Relaxed structures from a DFT study of CH3C(C)CH2 adsorbed on Mo/N-terminated β-Mo2N(001)

They can include metastable forms and reference structures, such as a clean host or a free molecule. Learned potentials proposed many of the starting structures, and made any amorphous part.

A slab (C4H5Mo72N36), relaxed in rev-vdW-DF2 with the first 72 atoms held:
117
Lattice="12.0037 0 0 -3.0009 9.0027 0 0 0 27.5" pbc="T T F"
Mo 1.511 1.5 6
Mo 7.512 1.5 6
Mo -1.49 4.501 6
Mo 4.511 4.501 6
Mo 1.51 7.502 6
Mo 7.512 7.502 6
N 0.01 0 6.094
N 6.012 0 6.094
N 3.011 3.001 6.094
N 9.013 3.001 6.094
N 0.01 6.002 6.094
N 6.012 6.002 6.094
Mo 4.511 1.5 6.189
Mo 10.513 1.5 6.189
Mo 1.511 4.501 6.189
Mo 7.512 4.501 6.189
Mo -1.49 7.502 6.189
Mo 4.511 7.502 6.189
Mo 3.011 0 7.997
Mo 9.013 0 7.997
Mo 0.01 3.001 7.997
Mo 6.012 3.001 7.997
Mo 3.011 6.002 7.997
Mo 9.013 6.002 7.997
N 1.511 1.5 8.091
N 7.512 1.5 8.091
N -1.49 4.501 8.091
N 4.511 4.501 8.091
N 1.51 7.502 8.091
N 7.512 7.502 8.091
Mo 0.01 0 8.185
Mo 6.012 0 8.185
Mo 3.011 3.001 8.185
Mo 9.013 3.001 8.185
Mo 0.01 6.002 8.185
Mo 6.012 6.002 8.185
Mo 4.511 1.5 9.993
Mo 10.513 1.5 9.993
Mo 1.511 4.501 9.993
Mo 7.512 4.501 9.993
Mo -1.49 7.502 9.993
Mo 4.511 7.502 9.993
N 3.011 0 10.088
N 9.013 0 10.088
N 0.01 3.001 10.088
N 6.012 3.001 10.088
N 3.011 6.002 10.088
N 9.013 6.002 10.088
Mo 1.511 1.5 10.182
Mo 7.512 1.5 10.182
Mo -1.49 4.501 10.182
Mo 4.511 4.501 10.182
Mo 1.51 7.502 10.182
Mo 7.512 7.502 10.182
Mo 0.01 0 11.99
Mo 6.012 0 11.99
Mo 3.011 3.001 11.99
Mo 9.013 3.001 11.99
Mo 0.01 6.002 11.99
Mo 6.012 6.002 11.99
N 4.511 1.5 12.084
N 10.513 1.5 12.084
N 1.511 4.501 12.084
N 7.512 4.501 12.084
N -1.49 7.502 12.084
N 4.511 7.502 12.084
Mo 3.011 0 12.178
Mo 9.013 0 12.178
Mo 0.01 3.001 12.178
Mo 6.012 3.001 12.178
Mo 3.011 6.002 12.178
Mo 9.013 6.002 12.178
N 0.006 0.004 14.057
N 2.998 3.006 14.068
N 9.009 2.997 14.057
N -0.008 6.025 14.057
N 6.02 5.98 14.051
N 3.021 8.997 14.058
Mo 1.527 1.496 14.166
Mo 4.485 1.472 14.186
Mo 7.519 1.492 14.153
Mo -1.504 4.509 14.159
Mo 1.498 4.526 14.24
Mo 4.513 4.482 14.153
Mo -1.543 7.463 14.245
Mo 1.491 7.541 14.171
Mo 4.514 7.479 14.248
Mo 7.52 7.489 14.15
Mo 10.509 1.494 14.268
Mo 7.551 4.529 14.255
Mo 0.021 3.028 15.988
Mo 3.008 5.99 15.982
Mo 6.017 6.018 16.045
Mo 9.017 6.008 15.988
Mo 6.022 8.989 15.988
Mo 3.095 0.107 16.089
Mo 5.923 0.05 16.066
Mo 3.079 2.892 16.079
Mo 9.054 3.02 16.054
Mo 0.015 5.986 16.053
Mo 8.999 8.997 16.055
Mo 5.979 2.941 16.152
N 1.431 1.512 16.307
N 7.603 1.477 16.272
N 4.491 4.555 16.279
N 1.497 7.456 16.323
N 7.527 7.481 16.343
N -1.491 4.524 16.35
C 4.413 1.535 17.117
C 5.372 1.745 18.16
H 3.027 8.602 18.28
C 5.837 3.054 18.46
H 5.115 3.87 18.529
C 6.053 0.568 18.833
H 7.101 0.785 19.086
H 6.715 3.152 19.104
H 5.502 0.348 19.764

A slab (C4H5Mo72N36), relaxed in rev-vdW-DF2 with the first 72 atoms held:
117
Lattice="12.0037 0 0 -3.0009 9.0027 0 0 0 27.5" pbc="T T F"
Mo 1.511 1.5 6
Mo 7.512 1.5 6
Mo -1.49 4.501 6
Mo 4.511 4.501 6
Mo 1.51 7.502 6
Mo 7.512 7.502 6
N 0.01 0 6.094
N 6.012 0 6.094
N 3.011 3.001 6.094
N 9.013 3.001 6.094
N 0.01 6.002 6.094
N 6.012 6.002 6.094
Mo 4.511 1.5 6.189
Mo 10.513 1.5 6.189
Mo 1.511 4.501 6.189
Mo 7.512 4.501 6.189
Mo -1.49 7.502 6.189
Mo 4.511 7.502 6.189
Mo 3.011 0 7.997
Mo 9.013 0 7.997
Mo 0.01 3.001 7.997
Mo 6.012 3.001 7.997
Mo 3.011 6.002 7.997
Mo 9.013 6.002 7.997
N 1.511 1.5 8.091
N 7.512 1.5 8.091
N -1.49 4.501 8.091
N 4.511 4.501 8.091
N 1.51 7.502 8.091
N 7.512 7.502 8.091
Mo 0.01 0 8.185
Mo 6.012 0 8.185
Mo 3.011 3.001 8.185
Mo 9.013 3.001 8.185
Mo 0.01 6.002 8.185
Mo 6.012 6.002 8.185
Mo 4.511 1.5 9.993
Mo 10.513 1.5 9.993
Mo 1.511 4.501 9.993
Mo 7.512 4.501 9.993
Mo -1.49 7.502 9.993
Mo 4.511 7.502 9.993
N 3.011 0 10.088
N 9.013 0 10.088
N 0.01 3.001 10.088
N 6.012 3.001 10.088
N 3.011 6.002 10.088
N 9.013 6.002 10.088
Mo 1.511 1.5 10.182
Mo 7.512 1.5 10.182
Mo -1.49 4.501 10.182
Mo 4.511 4.501 10.182
Mo 1.51 7.502 10.182
Mo 7.512 7.502 10.182
Mo 0.01 0 11.99
Mo 6.012 0 11.99
Mo 3.011 3.001 11.99
Mo 9.013 3.001 11.99
Mo 0.01 6.002 11.99
Mo 6.012 6.002 11.99
N 4.511 1.5 12.084
N 10.513 1.5 12.084
N 1.511 4.501 12.084
N 7.512 4.501 12.084
N -1.49 7.502 12.084
N 4.511 7.502 12.084
Mo 3.011 0 12.178
Mo 9.013 0 12.178
Mo 0.01 3.001 12.178
Mo 6.012 3.001 12.178
Mo 3.011 6.002 12.178
Mo 9.013 6.002 12.178
N 9.024 2.997 14.038
N 6 0.025 14.055
N 3.016 3.013 14.061
Mo 10.484 4.504 14.133
N 0.013 6.001 14.052
N 6 6.017 14.075
N -2.978 8.998 14.052
Mo 1.522 1.499 14.158
Mo 7.525 1.536 14.179
Mo 4.515 4.524 14.185
Mo 7.519 4.481 14.21
Mo 1.495 7.514 14.156
Mo 4.516 7.525 14.244
Mo 7.497 7.502 14.154
Mo -1.425 7.557 14.231
Mo 4.486 1.486 14.263
Mo 10.512 1.477 14.265
Mo 1.508 4.499 14.267
Mo 3.013 0.003 15.986
Mo 0.004 2.994 15.976
Mo 6.028 3.038 16.005
Mo 3.019 6.011 15.986
Mo 3.011 8.948 16.046
Mo -2.966 8.993 16.043
Mo 6.016 8.991 15.987
Mo 2.978 2.992 16.055
Mo 6.143 5.884 16.102
Mo 8.941 5.936 16.056
Mo 0.028 6.021 16.051
Mo 8.896 3.037 16.18
N -1.439 4.495 16.233
N 7.479 1.429 16.305
N 1.515 1.485 16.345
N 4.461 4.508 16.323
N 1.502 7.506 16.348
N 7.512 7.567 16.297
C 7.631 4.718 17.187
H 5.64 3.087 18.23
C 7.795 3.696 18.168
C 9.09 3.179 18.473
H 9.933 3.868 18.553
C 6.593 3.022 18.806
H 6.786 1.965 19.035
H 9.146 2.295 19.113
H 6.364 3.549 19.748

A slab (C4H5Mo72N36), relaxed in rev-vdW-DF2 with the first 72 atoms held:
117
Lattice="12.0037 0 0 -3.0009 9.0027 0 0 0 27.5" pbc="T T F"
Mo 1.511 1.5 6
Mo 7.512 1.5 6
Mo -1.49 4.501 6
Mo 4.511 4.501 6
Mo 1.51 7.502 6
Mo 7.512 7.502 6
N 0.01 0 6.094
N 6.012 0 6.094
N 3.011 3.001 6.094
N 9.013 3.001 6.094
N 0.01 6.002 6.094
N 6.012 6.002 6.094
Mo 4.511 1.5 6.189
Mo 10.513 1.5 6.189
Mo 1.511 4.501 6.189
Mo 7.512 4.501 6.189
Mo -1.49 7.502 6.189
Mo 4.511 7.502 6.189
Mo 3.011 0 7.997
Mo 9.013 0 7.997
Mo 0.01 3.001 7.997
Mo 6.012 3.001 7.997
Mo 3.011 6.002 7.997
Mo 9.013 6.002 7.997
N 1.511 1.5 8.091
N 7.512 1.5 8.091
N -1.49 4.501 8.091
N 4.511 4.501 8.091
N 1.51 7.502 8.091
N 7.512 7.502 8.091
Mo 0.01 0 8.185
Mo 6.012 0 8.185
Mo 3.011 3.001 8.185
Mo 9.013 3.001 8.185
Mo 0.01 6.002 8.185
Mo 6.012 6.002 8.185
Mo 4.511 1.5 9.993
Mo 10.513 1.5 9.993
Mo 1.511 4.501 9.993
Mo 7.512 4.501 9.993
Mo -1.49 7.502 9.993
Mo 4.511 7.502 9.993
N 3.011 0 10.088
N 9.013 0 10.088
N 0.01 3.001 10.088
N 6.012 3.001 10.088
N 3.011 6.002 10.088
N 9.013 6.002 10.088
Mo 1.511 1.5 10.182
Mo 7.512 1.5 10.182
Mo -1.49 4.501 10.182
Mo 4.511 4.501 10.182
Mo 1.51 7.502 10.182
Mo 7.512 7.502 10.182
Mo 0.01 0 11.99
Mo 6.012 0 11.99
Mo 3.011 3.001 11.99
Mo 9.013 3.001 11.99
Mo 0.01 6.002 11.99
Mo 6.012 6.002 11.99
N 4.511 1.5 12.084
N 10.513 1.5 12.084
N 1.511 4.501 12.084
N 7.512 4.501 12.084
N -1.49 7.502 12.084
N 4.511 7.502 12.084
Mo 3.011 0 12.178
Mo 9.013 0 12.178
Mo 0.01 3.001 12.178
Mo 6.012 3.001 12.178
Mo 3.011 6.002 12.178
Mo 9.013 6.002 12.178
N 0.006 0.004 14.057
N 2.998 3.006 14.068
N 9.009 2.997 14.057
N -0.007 6.025 14.058
N 6.019 5.98 14.051
N 3.021 8.997 14.057
Mo 1.526 1.496 14.165
Mo 4.485 1.471 14.186
Mo 7.519 1.493 14.152
Mo 1.498 4.526 14.24
Mo 4.512 4.483 14.154
Mo 10.499 4.509 14.159
Mo -1.543 7.463 14.244
Mo 1.492 7.541 14.172
Mo 4.514 7.478 14.248
Mo 7.52 7.489 14.15
Mo 10.509 1.494 14.268
Mo 7.551 4.529 14.255
Mo 0.021 3.028 15.988
Mo 3.008 5.989 15.983
Mo 6.017 6.018 16.045
Mo 9.017 6.009 15.988
Mo 6.022 8.989 15.987
Mo 5.924 0.049 16.066
Mo 3.094 0.106 16.089
Mo 3.08 2.892 16.08
Mo 9.055 3.02 16.054
Mo 0.015 5.986 16.053
Mo 8.998 8.996 16.054
Mo 5.979 2.942 16.15
N 1.431 1.512 16.306
N 7.604 1.478 16.27
N 4.49 4.555 16.28
N 1.496 7.456 16.324
N 7.527 7.48 16.343
N -1.491 4.524 16.351
C 4.411 1.532 17.116
C 5.375 1.738 18.154
H 3.049 8.594 18.251
C 5.841 3.046 18.457
H 5.117 3.861 18.533
C 6.059 0.554 18.816
H 7.102 0.774 19.083
H 6.723 3.144 19.096
H 5.498 0.313 19.736
